Relaxed structures: Ag on In2AsP(110)

The contact is strained to fit the semiconductor's face, in one or more orientations, and the learned potential PET-MAD chose the terminations. DFT then relaxed each cell, with the semiconductor's middle held.

A periodic cell with two interfaces (Ag35As10In26P12), relaxed in r2SCAN:
83
Lattice="4.2479 6.001 0 -4.2479 6.001 0 2.1002 -1.7902 37.7124" pbc="T T T"
In 0 0.047 1.062
In 0 6.048 1.062
P -2.124 7.501 1.062
P 2.124 7.501 1.062
In 2.124 2.953 3.186
As 0 4.501 3.186
In 2.124 8.954 3.186
As 0 10.502 3.186
In 0 6.048 5.309
In 4.248 6.048 5.309
P -2.124 7.501 5.309
P 2.124 7.501 5.309
In 2.122 3.017 7.358
In 2.121 9.018 7.359
As -0.003 4.554 7.49
As -0.003 10.558 7.491
P -2.124 7.525 9.438
P 2.111 7.525 9.438
In -0.007 5.971 9.766
In 4.241 5.989 9.757
In 2.113 2.935 11.562
In 2.123 8.935 11.562
Ag -2.131 5.795 11.697
Ag 2.118 5.795 11.697
Ag -0.007 4.377 12.879
Ag 4.242 4.378 12.883
Ag -0.007 1.36 13.015
Ag -0.007 7.368 13.016
Ag 2.115 2.895 14.404
Ag 2.119 8.895 14.404
Ag -2.125 5.881 14.464
Ag 2.111 5.881 14.464
Ag -0.007 1.409 15.844
Ag -0.007 4.393 15.754
Ag 4.241 4.396 15.787
Ag -0.007 7.407 15.848
Ag 2.126 2.905 17.233
Ag 2.108 8.905 17.234
Ag -2.144 5.917 17.255
Ag 2.13 5.917 17.255
Ag -0.007 1.415 18.64
Ag -0.007 4.413 18.579
Ag 4.241 4.414 18.662
Ag -0.007 7.386 18.668
Ag -2.129 5.903 20.027
Ag 2.114 5.903 20.027
Ag 2.138 2.893 20.098
Ag 2.095 8.894 20.099
Ag -0.008 4.355 21.322
Ag -0.008 1.391 21.41
Ag 4.24 4.383 21.508
Ag -0.008 7.421 21.501
Ag -2.083 5.822 22.802
Ag 2.065 5.823 22.802
Ag 2.2 2.869 23.047
Ag 2.028 8.87 23.048
Ag -0.01 4.211 24.038
In -0.01 1.279 24.141
In -0.01 7.493 24.381
In -2.213 4.138 25.771
In 2.193 4.137 25.77
P 4.238 5.689 26.116
P -0.01 5.689 26.21
As 2.105 2.73 28.077
As 2.111 8.731 28.078
In -0.016 1.165 28.212
In -0.016 7.193 28.285
In -2.144 4.236 30.239
In 2.106 4.236 30.239
P -0.019 5.683 30.333
P 4.229 5.697 30.306
In -0.024 1.163 32.403
As 2.1 2.711 32.403
In -0.024 7.164 32.403
As 2.1 8.712 32.403
In -2.148 4.258 34.527
In 2.1 4.258 34.527
P -0.024 5.711 34.527
P 4.224 5.711 34.527
As 2.1 2.711 36.651
In -0.024 7.164 36.651
In 4.224 7.164 36.651
As 2.1 8.712 36.651

A periodic cell with two interfaces (Ag84As28In52P24), relaxed in r2SCAN:
188
Lattice="8.4958 0 0 0 12.0019 0 -4.2426 -1.9582 42.455" pbc="T T T"
In 0 0.047 1.062
In 4.248 0.047 1.062
P 2.124 1.5 1.062
P 6.372 1.5 1.062
In 0 6.048 1.062
In 4.248 6.048 1.062
P 2.124 7.501 1.062
P 6.372 7.501 1.062
In 2.124 2.953 3.185
In 6.372 2.953 3.185
As 0 4.501 3.185
As 4.248 4.501 3.185
In 2.124 8.954 3.185
In 6.372 8.954 3.185
As 0 10.502 3.185
As 4.248 10.502 3.185
In 0 0.047 5.309
In 4.248 0.047 5.309
P 2.124 1.5 5.309
P 6.372 1.5 5.309
In 0 6.048 5.309
In 4.248 6.048 5.309
P 2.124 7.501 5.309
P 6.372 7.501 5.309
In 2.118 2.97 7.417
In 6.365 2.97 7.417
As 0.001 4.513 7.449
As 4.248 4.513 7.449
In 2.127 8.968 7.42
In 6.375 8.968 7.42
As -0.004 10.511 7.447
As 4.244 10.511 7.448
P 2.029 1.495 9.518
P 6.277 1.496 9.518
P 2.211 7.497 9.524
P 6.459 7.496 9.524
In -0.099 0.051 9.587
In 4.149 0.051 9.587
In 0.091 6.05 9.595
In 4.339 6.05 9.595
In 2.014 2.921 11.629
In 6.262 2.922 11.628
In 2.227 8.936 11.627
In 6.475 8.934 11.627
As -0.154 4.59 11.782
As 4.093 4.589 11.782
As 0.15 10.602 11.778
As 4.399 10.602 11.778
Ag 1.029 -0.007 13.896
Ag 5.277 -0.008 13.897
Ag -1.003 5.99 13.904
Ag 3.244 5.989 13.906
Ag -1.125 1.899 14.03
Ag 3.124 1.898 14.03
Ag 1.151 7.896 14.034
Ag 5.398 7.895 14.035
Ag 1.059 3.904 14.126
Ag 5.308 3.905 14.126
Ag -1.033 9.899 14.123
Ag 3.214 9.9 14.123
Ag -1.064 -0.074 16.069
Ag 3.185 -0.074 16.07
Ag 1.047 1.886 16.059
Ag 5.295 1.886 16.059
Ag -1.058 3.955 16.073
Ag 3.19 3.955 16.073
Ag 1.093 5.926 16.074
Ag 5.341 5.926 16.075
Ag -1.018 7.887 16.062
Ag 3.23 7.888 16.062
Ag 1.087 9.959 16.069
Ag 5.335 9.958 16.069
Ag 1.075 -0.07 18.139
Ag 5.323 -0.07 18.139
Ag -1.047 1.927 18.121
Ag 3.201 1.927 18.121
Ag 1.077 3.914 18.11
Ag 5.325 3.914 18.111
Ag -1.041 5.931 18.14
Ag 3.206 5.931 18.14
Ag 1.08 7.931 18.123
Ag 5.328 7.931 18.123
Ag -1.045 9.917 18.109
Ag 3.203 9.917 18.109
Ag -1.046 -0.072 20.159
Ag 3.202 -0.072 20.159
Ag 1.081 1.931 20.179
Ag 5.329 1.931 20.179
Ag -1.045 3.924 20.17
Ag 3.202 3.924 20.17
Ag 1.081 5.93 20.158
Ag 5.329 5.929 20.158
Ag -1.045 7.934 20.178
Ag 3.203 7.934 20.178
Ag 1.081 9.927 20.17
Ag 5.329 9.927 20.17
Ag 1.084 -0.064 22.215
Ag 5.332 -0.064 22.215
Ag -1.039 1.922 22.222
Ag 3.209 1.922 22.222
Ag 1.078 3.94 22.203
Ag 5.326 3.94 22.203
Ag -1.046 5.938 22.214
Ag 3.202 5.938 22.214
Ag 1.077 7.923 22.222
Ag 5.325 7.923 22.222
Ag -1.04 9.941 22.203
Ag 3.208 9.941 22.203
Ag -1.012 -0.094 24.274
Ag 3.236 -0.093 24.275
Ag 1.091 1.969 24.265
Ag 5.339 1.968 24.265
Ag -1.06 3.941 24.26
Ag 3.188 3.941 24.26
Ag 1.051 5.908 24.274
Ag 5.299 5.908 24.275
Ag -1.052 7.969 24.265
Ag 3.196 7.969 24.265
Ag 1.098 9.941 24.26
Ag 5.346 9.942 24.26
Ag -1.036 1.928 26.214
Ag 3.212 1.928 26.214
Ag 1.074 7.928 26.214
Ag 5.322 7.93 26.214
Ag 1.162 -0.093 26.308
Ag 5.41 -0.094 26.308
Ag -1.124 5.907 26.309
Ag 3.125 5.907 26.309
Ag 1.021 4.013 26.414
Ag 5.269 4.012 26.413
Ag -0.981 10.013 26.414
Ag 3.266 10.013 26.414
As 0.173 2.653 28.556
As 4.421 2.653 28.556
As -0.141 8.651 28.556
As 4.106 8.651 28.556
In -2.001 0.982 28.707
In 2.247 0.982 28.707
In -2.215 6.98 28.707
In 2.033 6.98 28.707
In -0.077 4.102 30.742
In 4.171 4.102 30.742
In 0.105 10.102 30.741
In 4.353 10.102 30.741
P -2.022 -0.453 30.815
P 2.226 -0.453 30.815
P -2.198 5.548 30.817
P 2.05 5.548 30.817
In -2.112 1.016 32.92
In 2.136 1.016 32.92
As 0.006 2.559 32.884
As 4.254 2.559 32.884
In -2.113 7.018 32.921
In 2.135 7.018 32.921
As 0.017 8.561 32.884
As 4.265 8.561 32.884
P -2.123 -0.457 35.028
P 2.125 -0.457 35.028
In 0.015 4.093 35.017
In 4.263 4.093 35.017
P -2.108 5.544 35.029
P 2.14 5.544 35.029
In 0.002 10.095 35.018
In 4.25 10.095 35.018
In -2.119 0.995 37.146
In 2.129 0.995 37.146
As 0.005 2.543 37.146
As 4.253 2.543 37.146
In -2.119 6.996 37.146
In 2.129 6.996 37.146
As 0.005 8.544 37.146
As 4.253 8.544 37.146
P -2.119 -0.458 39.27
P 2.129 -0.458 39.27
In 0.005 4.09 39.27
In 4.253 4.09 39.27
P -2.119 5.543 39.27
P 2.129 5.543 39.27
In 0.005 10.091 39.27
In 4.253 10.091 39.27
In -2.119 0.995 41.393
In 2.129 0.995 41.393
As 0.005 2.543 41.393
As 4.253 2.543 41.393
In -2.119 6.996 41.393
In 2.129 6.996 41.393
As 0.005 8.544 41.393
As 4.253 8.544 41.393

A periodic cell with two interfaces (Ag44As14In26P12), relaxed in r2SCAN:
96
Lattice="0 6.001 0 -8.4958 0 0 -1.4754 0.0042 42.8193" pbc="T T T"
In -8.496 0.047 1.062
In -4.248 0.047 1.062
P -6.372 1.5 1.062
P -2.124 1.5 1.062
In -6.372 2.953 3.186
In -2.124 2.953 3.186
As -8.496 4.501 3.186
As -4.248 4.501 3.186
In -8.496 0.047 5.309
In -4.248 0.047 5.309
P -6.372 1.5 5.309
P -2.124 1.5 5.309
In -6.374 2.964 7.429
In -2.137 2.977 7.409
As -8.499 4.503 7.436
As -4.261 4.513 7.454
P -2.15 1.495 9.505
In -4.275 0.049 9.603
In -8.481 0.072 9.553
P -6.374 1.525 9.554
In -2.209 3.017 11.627
As -8.492 4.47 11.678
In -6.356 2.818 11.796
As -4.307 4.63 11.846
Ag -1.736 0.418 12.342
Ag -8.711 2.027 14.139
Ag -3.061 1.967 14.243
Ag -5.901 4.958 14.18
Ag -5.91 1.86 14.303
Ag -3.102 4.946 14.292
Ag -8.696 5.03 14.26
Ag -7.322 3.474 16.247
Ag -7.32 0.444 16.276
Ag -4.488 0.443 16.29
Ag -1.647 0.472 16.256
Ag -4.491 3.433 16.267
Ag -1.641 3.481 16.26
Ag -8.728 1.969 18.29
Ag -5.904 1.956 18.328
Ag -3.07 1.959 18.311
Ag -5.904 4.941 18.313
Ag -8.736 4.97 18.325
Ag -3.075 4.955 18.322
Ag -7.32 0.47 20.348
Ag -1.659 0.466 20.35
Ag -4.491 3.451 20.346
Ag -1.654 3.451 20.347
Ag -4.488 0.462 20.352
Ag -7.323 3.452 20.356
Ag -8.739 1.957 22.382
Ag -5.91 1.97 22.414
Ag -3.08 1.963 22.377
Ag -3.067 4.944 22.384
Ag -8.741 4.961 22.386
Ag -5.909 4.967 22.366
Ag -4.499 0.442 24.415
Ag -7.326 0.472 24.443
Ag -1.663 0.453 24.412
Ag -1.662 3.439 24.426
Ag -7.319 3.487 24.443
Ag -4.502 3.482 24.45
Ag -3.095 1.874 26.39
Ag -8.775 4.948 26.418
Ag -5.878 5.039 26.441
Ag -8.74 1.971 26.45
Ag -3.086 4.971 26.509
Ag -5.887 2.033 26.557
Ag -7.41 0.435 28.353
As -1.535 4.622 28.842
In -3.581 2.804 28.898
As -5.7 4.482 29.03
In -7.911 3.034 29.072
In -1.498 0.048 31.085
P -3.596 1.523 31.148
In -5.703 0.071 31.155
P -7.868 1.497 31.188
As -1.481 4.506 33.233
In -7.857 2.965 33.298
In -3.599 2.962 33.272
As -5.727 4.499 33.269
In -1.479 0.043 35.372
In -5.721 0.053 35.386
P -7.851 1.494 35.405
P -3.598 1.501 35.393
In -7.847 2.957 37.51
In -3.599 2.957 37.51
As -5.723 4.505 37.51
As -1.475 4.505 37.51
In -5.723 0.051 39.634
In -1.475 0.051 39.634
P -7.847 1.505 39.634
P -3.599 1.505 39.634
In -7.847 2.957 41.758
In -3.599 2.957 41.758
As -5.723 4.505 41.758
As -1.475 4.505 41.758

A periodic cell with two interfaces (Ag53As20In39P18), relaxed in r2SCAN:
130
Lattice="4.2479 6.001 0 -8.4958 6.001 0 2.0105 -3.1293 39.8863" pbc="T T T"
In 0 0.047 1.062
P -2.124 1.5 1.062
In -4.248 6.048 1.062
In 0 6.048 1.062
P -6.372 7.501 1.062
P -2.124 7.501 1.062
In -2.124 2.953 3.186
In 2.124 2.953 3.186
As -4.248 4.501 3.186
As 0 4.501 3.186
In -2.124 8.954 3.186
As -4.248 10.502 3.186
In 0 0.047 5.309
P -2.124 1.5 5.309
In -4.248 6.048 5.309
In 0 6.048 5.309
P -6.372 7.501 5.309
P -2.124 7.501 5.309
In 2.121 2.946 7.428
In -2.125 2.994 7.396
As 0.018 4.517 7.449
As -4.247 10.482 7.407
As -4.268 4.515 7.459
In -2.123 8.933 7.458
In -0.007 0.054 9.493
P -2.095 1.558 9.51
In 0.017 6.102 9.554
P -6.38 7.486 9.553
P -2.149 7.467 9.56
In -4.251 5.977 9.666
As -4.124 10.275 11.512
In 1.964 3.05 11.576
In -1.983 3.08 11.616
As -4.297 4.438 11.836
As -0.028 4.887 11.901
In -2.02 8.558 11.935
Ag -0.444 0.595 12.54
Ag -6.671 5.091 13.737
Ag -0.945 6.71 13.741
Ag -3.821 6.032 13.781
Ag 0.4 2.857 13.913
Ag 3.284 3.935 13.948
Ag -2.462 1.803 14.012
Ag -4.545 3.422 15.147
Ag -2.992 8.387 15.055
Ag 2.56 1.459 15.173
Ag -0.257 0.402 15.334
Ag -1.743 4.371 15.264
Ag 1.115 5.336 15.267
Ag -6.629 4.891 16.554
Ag -3.84 5.938 16.594
Ag -0.967 6.91 16.599
Ag -2.436 1.907 16.741
Ag 0.417 2.904 16.709
Ag 3.289 3.883 16.667
Ag 2.538 1.379 18.047
Ag -4.548 3.408 18.045
Ag -3.111 8.377 17.992
Ag -0.28 0.412 18.101
Ag -1.724 4.434 18.094
Ag 1.158 5.415 18.095
Ag 3.266 3.884 19.446
Ag -6.673 4.872 19.409
Ag -2.411 1.945 19.549
Ag 0.408 2.929 19.482
Ag -3.858 5.879 19.46
Ag -0.982 6.915 19.457
Ag -3.121 8.355 20.841
Ag -0.315 0.42 20.889
Ag 2.535 1.371 20.862
Ag -4.552 3.385 20.926
Ag 1.144 5.414 20.901
Ag -1.742 4.449 20.951
Ag 3.248 3.863 22.235
Ag -6.665 4.885 22.207
Ag 0.341 2.898 22.275
Ag -2.47 1.923 22.389
Ag -3.842 5.897 22.37
Ag -1.005 6.912 22.371
Ag 2.489 1.416 23.61
Ag -3.127 8.433 23.629
Ag -0.364 0.317 23.656
Ag 1.101 5.395 23.684
Ag -4.521 3.421 23.846
Ag -1.779 4.375 23.835
Ag 1.699 -1.186 24.977
Ag 0.306 2.999 25.087
Ag 3.175 3.824 25.065
Ag -2.451 1.862 25.266
In -4.115 5.408 25.848
As -2.329 7.422 25.886
In -0.146 5.891 26.08
As 2.109 1.361 26.236
In -0.478 0.296 26.505
In -2.212 2.735 27.973
In -2.265 8.912 28.11
P -4.322 4.266 28.19
P -0.164 4.4 28.208
In 1.995 3.017 28.331
P 4.122 4.453 28.303
As -2.245 1.386 30.286
In -4.342 5.772 30.28
In -0.131 5.84 30.341
As -2.263 7.385 30.279
In -0.129 -0.15 30.447
As 2.029 1.351 30.361
In -2.246 2.917 32.432
P -4.365 4.373 32.448
In -2.23 8.9 32.431
In 2.008 2.916 32.462
P 4.139 4.348 32.503
P -0.117 4.372 32.458
In -0.113 -0.177 34.577
As -2.237 1.372 34.577
As 2.011 1.372 34.577
In -4.361 5.824 34.577
In -0.113 5.824 34.577
As -2.237 7.373 34.577
In -2.237 2.919 36.701
In 2.011 2.919 36.701
P -4.361 4.372 36.701
P -0.113 4.372 36.701
P 4.134 4.372 36.701
In -2.237 8.92 36.701
In -0.113 -0.177 38.824
As -2.237 1.372 38.824
As 2.011 1.372 38.824
In -4.361 5.824 38.824
In -0.113 5.824 38.824
As -2.237 7.373 38.824
